Relaxed crystal structures

TiVZnGa (F-43m), relaxed in r2SCAN:
{"group": "F-43m", "cell": {"a": 6.194}, "sites": [["V", "4a", 0, 0, 0], ["Ti", "4b", 0.5, 0.5, 0.5], ["Zn", "4c", 0.25, 0.25, 0.25], ["Ga", "4d", 0.75, 0.75, 0.75]]}

TiVZnGa (F-43m), relaxed in r2SCAN:
{"group": "F-43m", "cell": {"a": 6.261}, "sites": [["V", "4a", 0, 0, 0], ["Ga", "4b", 0.5, 0.5, 0.5], ["Zn", "4c", 0.25, 0.25, 0.25], ["Ti", "4d", 0.75, 0.75, 0.75]]}

Ti2VAu (Fm-3m), relaxed in r2SCAN:
{"group": "Fm-3m", "cell": {"a": 6.371}, "sites": [["V", "4a", 0, 0, 0], ["Au", "4b", 0.5, 0.5, 0.5], ["Ti", "8c", 0.25, 0.25, 0.25]]}

V4Ru3Ge (Im-3m), relaxed in r2SCAN:
{"group": "Im-3m", "cell": {"a": 6.031}, "sites": [["Ge", "2a", 0, 0, 0], ["Ru", "6b", 0, 0.5, 0.5], ["V", "8c", 0.25, 0.25, 0.25]]}

V4Ru3Ge (Im-3m), no spin, relaxed in r2SCAN:
{"group": "Im-3m", "cell": {"a": 5.993}, "sites": [["Ge", "2a", 0, 0, 0], ["Ru", "6b", 0, 0.5, 0.5], ["V", "8c", 0.25, 0.25, 0.25]]}

VCrNiGa (F-43m), relaxed in r2SCAN:
{"group": "F-43m", "cell": {"a": 5.885}, "sites": [["V", "4a", 0, 0, 0], ["Ga", "4b", 0.5, 0.5, 0.5], ["Cr", "4c", 0.25, 0.25, 0.25], ["Ni", "4d", 0.75, 0.75, 0.75]]}

VMnRhGa (I-4m2), relaxed in r2SCAN:
{"group": "I-4m2", "cell": {"a": 3.851, "c": 7.407}, "sites": [["V", "2a", 0, 0, 0], ["Mn", "2c", 0, 0.5, 0.25], ["Rh", "2d", 0, 0.5, 0.75], ["Ga", "2b", 0, 0, 0.5]]}

VMnIrGa (Imm2), relaxed in r2SCAN:
{"group": "Imm2", "cell": {"a": 3.766, "b": 4.051, "c": 7.234}, "sites": [["V", "2a", 0, 0, 0], ["Mn", "2b", 0, 0.5, 0.2616], ["Ir", "2b", 0, 0.5, 0.7503], ["Ga", "2a", 0, 0, 0.5051]]}

VCrPtGa (F-43m), relaxed in r2SCAN:
{"group": "F-43m", "cell": {"a": 6.08}, "sites": [["V", "4a", 0, 0, 0], ["Ga", "4b", 0.5, 0.5, 0.5], ["Cr", "4c", 0.25, 0.25, 0.25], ["Pt", "4d", 0.75, 0.75, 0.75]]}

V3Mn4Sb (Im-3m), relaxed in r2SCAN:
{"group": "Im-3m", "cell": {"a": 6.214}, "sites": [["Sb", "2a", 0, 0, 0], ["V", "6b", 0, 0.5, 0.5], ["Mn", "8c", 0.25, 0.25, 0.25]]}
